Relaxed structures: BaSnO3/Ba0.5Sr0.5HfO3 on LaInO3(001)

Each layer is strained to the substrate's lattice, and an alloy is one ordered cell. In a superlattice, the layers' middles were held while the interfaces relaxed.

A superlattice of the two layers (Ba18Hf11O72Sn13Sr6), relaxed in r2SCAN:
120
Lattice="5.839 0 0 0 5.839 0 0 0 49.6148" pbc="T T T"
Hf 0.014 -0.001 0.014
O 4.407 1.488 0.035
Sn 2.919 2.907 0.016
O 1.439 4.342 0.028
O 4.384 4.363 0.146
O 0.11 0.163 2.07
O 2.749 2.812 2.068
Sr 0.037 2.873 2.051
Ba 2.936 5.818 2.051
O 4.549 4.211 3.902
O 4.257 1.33 4.136
Hf 2.928 2.923 4.134
O 1.591 4.505 4.143
Hf 5.836 5.83 4.141
O 1.307 1.613 4.357
Ba 2.889 0.031 6.205
Sr 5.798 2.96 6.198
O 3.147 3.066 6.201
O 5.689 5.613 6.207
O 1.334 1.585 8
Hf 0 0 8.274
O 4.287 1.368 8.275
Hf 2.92 2.92 8.274
O 1.552 4.471 8.272
O 4.505 4.254 8.547
O 0.16 0.234 10.342
O 2.684 2.761 10.342
Sr 0.039 2.88 10.342
Ba 2.948 5.811 10.342
O 4.505 4.254 12.137
Hf 0 0 12.41
O 4.287 1.368 12.409
Hf 2.92 2.92 12.41
O 1.552 4.471 12.412
O 1.334 1.585 12.684
Ba 2.891 0.028 14.479
Sr 5.8 2.959 14.479
O 3.155 3.078 14.479
O 5.679 5.605 14.479
O 1.337 1.582 16.291
O 4.288 1.366 16.548
Hf 2.923 2.92 16.55
O 1.554 4.47 16.544
Hf 0 5.835 16.55
O 4.508 4.251 16.818
O 0.142 0.214 18.625
O 2.705 2.782 18.625
Sr 0.04 2.873 18.637
Ba 2.95 5.806 18.623
O 4.536 4.226 20.487
Hf 0.006 0.006 20.693
O 4.249 1.335 20.684
Hf 2.912 2.913 20.693
O 1.591 4.515 20.689
O 1.289 1.634 20.908
Ba 2.907 0.011 22.783
Sr 5.809 2.943 22.799
O 3.074 3.017 22.767
O 5.74 5.692 22.767
O 1.475 1.446 24.674
O 4.443 1.528 24.778
Sn 2.922 2.93 24.805
O 1.394 4.318 24.773
Sn 5.829 5.837 24.805
O 4.33 4.429 24.928
Ba 2.916 0.003 26.885
O 0.058 0.054 26.875
O 2.865 2.866 26.875
Ba 5.834 2.924 26.867
Sn 0.002 0.005 28.944
O 4.366 1.45 28.941
Sn 2.914 2.918 28.944
O 1.47 4.393 28.943
O 4.386 4.373 28.9
O 1.448 1.472 28.992
Ba 2.919 0 31.016
O 2.934 2.935 31.014
Ba 5.837 2.921 31.014
O 5.823 5.825 31.014
Sn 0 0 33.084
O 1.46 1.46 33.084
O 4.379 1.46 33.084
Sn 2.92 2.92 33.084
O 1.46 4.379 33.084
O 4.379 4.379 33.084
O 0 0 35.15
Ba 2.92 0 35.15
Ba 0 2.92 35.15
O 2.919 2.92 35.15
Sn 0 0 37.217
O 1.46 1.46 37.217
O 4.379 1.46 37.217
Sn 2.92 2.92 37.217
O 1.46 4.379 37.217
O 4.379 4.379 37.217
O 0 0 39.283
Ba 2.919 0 39.283
Ba 0 2.919 39.283
O 2.92 2.919 39.283
Sn 0.002 0.001 41.348
O 1.461 1.458 41.333
O 4.381 1.46 41.349
Sn 2.919 2.917 41.349
O 1.46 4.378 41.348
O 4.38 4.379 41.363
O 0.023 0.02 43.413
Ba 0.002 2.919 43.413
O 2.898 2.898 43.413
Ba 2.921 5.838 43.412
O 4.382 4.375 45.428
O 1.462 1.461 45.53
O 4.376 1.456 45.481
Sn 2.925 2.922 45.481
O 1.467 4.381 45.484
Sn 5.838 5.835 45.478
Ba 0.006 2.913 47.54
O 2.978 2.976 47.547
Ba 2.923 5.837 47.525
O 5.789 5.793 47.534
O 1.483 1.442 49.509
